Relaxed crystal structures

W3PtC2 (P-6m2), relaxed in r2SCAN:
{"group": "P-6m2", "cell": {"a": 2.896, "c": 10.046}, "sites": [["W", "1a", 0, 0, 0], ["W", "2g", 0, 0, 0.2803], ["C", "2h", "1/3", "2/3", 0.1424], ["Pt", "1d", "1/3", "2/3", 0.5]]}

W3Pt3C2 (P-6m2), no spin, relaxed in r2SCAN:
{"group": "P-6m2", "cell": {"a": 2.875, "c": 14.549}, "sites": [["W", "1a", 0, 0, 0], ["W", "2g", 0, 0, 0.1944], ["C", "2h", "1/3", "2/3", 0.0984], ["Pt", "2h", "1/3", "2/3", 0.3395], ["Pt", "1f", "2/3", "1/3", 0.5]]}

WRe3C2 (P-6m2), relaxed in r2SCAN:
{"group": "P-6m2", "cell": {"a": 2.854, "c": 9.959}, "sites": [["W", "1a", 0, 0, 0], ["Re", "2g", 0, 0, 0.2824], ["C", "2h", "1/3", "2/3", 0.1459], ["Re", "1d", "1/3", "2/3", 0.5]]}

CrRe3C2 (P-6m2), no spin, relaxed in r2SCAN:
{"group": "P-6m2", "cell": {"a": 2.799, "c": 9.727}, "sites": [["Cr", "1a", 0, 0, 0], ["Re", "2g", 0, 0, 0.2748], ["C", "2h", "1/3", "2/3", 0.1337], ["Re", "1d", "1/3", "2/3", 0.5]]}

W3OsC2 (P-6m2), relaxed in r2SCAN:
{"group": "P-6m2", "cell": {"a": 2.872, "c": 10.062}, "sites": [["W", "1a", 0, 0, 0], ["W", "2g", 0, 0, 0.2821], ["C", "2h", "1/3", "2/3", 0.1416], ["Os", "1d", "1/3", "2/3", 0.5]]}

V3AuC2 (P-3m1), relaxed in r2SCAN:
{"group": "P-3m1", "cell": {"a": 2.942, "c": 18.074}, "sites": [["V", "2d", "1/3", "2/3", 0.0611], ["C", "2c", 0, 0, 0.1189], ["V", "2d", "2/3", "1/3", 0.1871], ["C", "2d", "1/3", "2/3", 0.2557], ["V", "2c", 0, 0, 0.3106], ["Au", "2d", "2/3", "1/3", 0.4335]]}

Ta3AuC2 (P-3m1), relaxed in r2SCAN:
{"group": "P-3m1", "cell": {"a": 3.138, "c": 38.285}, "sites": [["Ta", "2d", "1/3", "2/3", 0.0319], ["C", "2c", 0, 0, 0.0633], ["Ta", "2d", "2/3", "1/3", 0.0973], ["C", "2d", "1/3", "2/3", 0.1319], ["Ta", "2c", 0, 0, 0.1637], ["Ta", "2d", "2/3", "1/3", 0.2263], ["C", "2d", "1/3", "2/3", 0.258], ["Ta", "2c", 0, 0, 0.2928], ["C", "2d", "2/3", "1/3", 0.3269], ["Ta", "2d", "1/3", "2/3", 0.3573], ["Au", "2c", 0, 0, 0.4142], ["Au", "2d", "2/3", "1/3", 0.4715]]}

V3AuC2 (P-3m1), no spin, relaxed in r2SCAN:
{"group": "P-3m1", "cell": {"a": 2.93, "c": 36.457}, "sites": [["V", "2d", "1/3", "2/3", 0.0304], ["C", "2c", 0, 0, 0.0593], ["V", "2d", "2/3", "1/3", 0.093], ["C", "2d", "1/3", "2/3", 0.1268], ["V", "2c", 0, 0, 0.1558], ["V", "2d", "2/3", "1/3", 0.2163], ["C", "2d", "1/3", "2/3", 0.2452], ["V", "2c", 0, 0, 0.279], ["C", "2d", "2/3", "1/3", 0.3131], ["V", "2d", "1/3", "2/3", 0.3405], ["Au", "2c", 0, 0, 0.4015], ["Au", "2d", "2/3", "1/3", 0.4671]]}

Ta3AuC2 (P-3m1), relaxed in r2SCAN:
{"group": "P-3m1", "cell": {"a": 3.136, "c": 57.501}, "sites": [["Ta", "2d", "1/3", "2/3", 0.021], ["C", "2c", 0, 0, 0.042], ["Ta", "2d", "2/3", "1/3", 0.065], ["C", "2d", "1/3", "2/3", 0.0877], ["Ta", "2c", 0, 0, 0.1087], ["Ta", "2d", "2/3", "1/3", 0.151], ["C", "2d", "1/3", "2/3", 0.172], ["Ta", "2c", 0, 0, 0.1947], ["C", "2d", "2/3", "1/3", 0.2176], ["Ta", "2d", "1/3", "2/3", 0.2388], ["Ta", "2c", 0, 0, 0.2806], ["C", "2d", "2/3", "1/3", 0.3016], ["Ta", "2d", "1/3", "2/3", 0.3248], ["C", "2c", 0, 0, 0.3475], ["Ta", "2d", "2/3", "1/3", 0.3678], ["Au", "2d", "1/3", "2/3", 0.4057], ["Au", "2c", 0, 0, 0.4438], ["Au", "2d", "2/3", "1/3", 0.4814]]}

Ta3AuC2 (P-3m1), relaxed in PBEsol:
{"group": "P-3m1", "cell": {"a": 3.118, "c": 57.183}, "sites": [["Ta", "2d", "1/3", "2/3", 0.0211], ["C", "2c", 0, 0, 0.0421], ["Ta", "2d", "2/3", "1/3", 0.065], ["C", "2d", "1/3", "2/3", 0.0879], ["Ta", "2c", 0, 0, 0.1088], ["Ta", "2d", "2/3", "1/3", 0.1512], ["C", "2d", "1/3", "2/3", 0.1722], ["Ta", "2c", 0, 0, 0.195], ["C", "2d", "2/3", "1/3", 0.218], ["Ta", "2d", "1/3", "2/3", 0.2391], ["Ta", "2c", 0, 0, 0.281], ["C", "2d", "2/3", "1/3", 0.302], ["Ta", "2d", "1/3", "2/3", 0.3252], ["C", "2c", 0, 0, 0.348], ["Ta", "2d", "2/3", "1/3", 0.3683], ["Au", "2d", "1/3", "2/3", 0.4064], ["Au", "2c", 0, 0, 0.4442], ["Au", "2d", "2/3", "1/3", 0.4815]]}

Au (Fm-3m), no spin, relaxed in r2SCAN:
{"group": "Fm-3m", "cell": {"a": 4.124}, "sites": [["Au", "4a", 0, 0, 0]]}

V3AuC2 (P-3m1), no spin, relaxed in r2SCAN:
{"group": "P-3m1", "cell": {"a": 2.933, "c": 18.149}, "sites": [["V", "2d", "1/3", "2/3", 0.0607], ["C", "2c", 0, 0, 0.1189], ["V", "2d", "2/3", "1/3", 0.1863], ["C", "2d", "1/3", "2/3", 0.2553], ["V", "2c", 0, 0, 0.3107], ["Au", "2d", "1/3", "2/3", 0.433]]}

V3AuC2 (P63/mmc), no spin, relaxed in r2SCAN:
{"group": "P6_3/mmc", "cell": {"a": 2.926, "c": 18.157}, "sites": [["V", "2a", 0, 0, 0], ["V", "4f", "1/3", "2/3", 0.1247], ["Au", "2d", "1/3", "2/3", 0.75], ["C", "4f", "1/3", "2/3", 0.5686]]}

V3AuC2 (P-3m1), relaxed in r2SCAN:
{"group": "P-3m1", "cell": {"a": 2.925, "c": 45.694}, "sites": [["V", "1a", 0, 0, 0], ["C", "2d", "2/3", "1/3", 0.027], ["V", "2d", "1/3", "2/3", 0.05], ["V", "2c", 0, 0, 0.0986], ["C", "2d", "2/3", "1/3", 0.1216], ["V", "2d", "1/3", "2/3", 0.1486], ["C", "2c", 0, 0, 0.1756], ["V", "2d", "2/3", "1/3", 0.1987], ["V", "2d", "1/3", "2/3", 0.247], ["C", "2c", 0, 0, 0.2702], ["V", "2d", "2/3", "1/3", 0.297], ["C", "2d", "1/3", "2/3", 0.3244], ["V", "2c", 0, 0, 0.3466], ["Au", "2d", "1/3", "2/3", 0.395], ["Au", "2d", "2/3", "1/3", 0.4477], ["Au", "1b", 0, 0, 0.5]]}

VRe3C2 (P63/mmc), relaxed in PBEsol:
{"group": "P6_3/mmc", "cell": {"a": 2.809, "c": 19.579}, "sites": [["V", "2a", 0, 0, 0], ["C", "4f", "1/3", "2/3", 0.0698], ["Re", "4e", 0, 0, 0.1383], ["Re", "2c", "1/3", "2/3", 0.25]]}

V3AuC2 (R-3m), relaxed in r2SCAN:
{"group": "R-3m", "cell": {"a": 2.927, "c": 164.061}, "sites": [["Au", "6c", 0, 0, 0.3408], ["V", "6c", 0, 0, 0.021], ["C", "6c", 0, 0, 0.3604], ["V", "6c", 0, 0, 0.7014], ["C", "6c", 0, 0, 0.0422], ["V", "6c", 0, 0, 0.382], ["V", "6c", 0, 0, 0.7288], ["C", "6c", 0, 0, 0.0686], ["V", "6c", 0, 0, 0.4094], ["C", "6c", 0, 0, 0.7502], ["V", "6c", 0, 0, 0.09], ["V", "6c", 0, 0, 0.4368], ["C", "6c", 0, 0, 0.7766], ["V", "6c", 0, 0, 0.1174], ["C", "6c", 0, 0, 0.4584], ["V", "6c", 0, 0, 0.7979], ["Au", "6c", 0, 0, 0.478], ["Au", "6c", 0, 0, 0.1593]]}

V3AuC2 (P2/m), relaxed in r2SCAN:
{"group": "P2/m", "cell": {"a": 5.053, "b": 2.925, "c": 18.509, "beta": 95.42}, "sites": [["C", "1a", 0, 0, 0], ["C", "1e", 0.5, 0.5, 0], ["V", "2m", 0.6795, 0, 0.0616], ["V", "2n", 0.1973, 0.5, 0.0617], ["C", "2m", 0.3723, 0, 0.128], ["V", "2m", 0.0722, 0, 0.1943], ["V", "2n", 0.5503, 0.5, 0.1915], ["C", "2m", 0.752, 0, 0.2567], ["C", "2n", 0.2502, 0.5, 0.2562], ["V", "2m", 0.4403, 0, 0.3148], ["V", "2n", 0.9342, 0.5, 0.3127], ["Au", "2m", 0.8118, 0, 0.4339], ["Au", "2n", 0.3107, 0.5, 0.4335]]}

V3AuC2 (C2/m), relaxed in r2SCAN:
{"group": "C2/m", "cell": {"a": 5.086, "b": 8.749, "c": 18.654, "beta": 95.6}, "sites": [["C", "4g", 0, 0.3338, 0], ["V", "4i", 0.6641, 0, 0.0694], ["V", "8j", 0.7033, 0.3193, 0.066], ["C", "4i", 0.3755, 0, 0.1279], ["C", "8j", 0.3791, 0.3352, 0.1284], ["V", "4i", 0.0844, 0, 0.1873], ["V", "8j", 0.0575, 0.3232, 0.1924], ["C", "8j", 0.7549, 0.3331, 0.2586], ["V", "4i", 0.4285, 0, 0.3159], ["V", "8j", 0.445, 0.3366, 0.3163], ["Au", "4i", 0.8068, 0, 0.4312], ["Au", "8j", 0.8096, 0.3336, 0.4352]]}

V3AuC2 (P63/mmc), relaxed in r2SCAN:
{"group": "P6_3/mmc", "cell": {"a": 2.952, "c": 17.971}, "sites": [["V", "2a", 0, 0, 0], ["V", "4f", "1/3", "2/3", 0.1238], ["Au", "2b", 0, 0, 0.25], ["C", "4f", "1/3", "2/3", 0.5691]]}
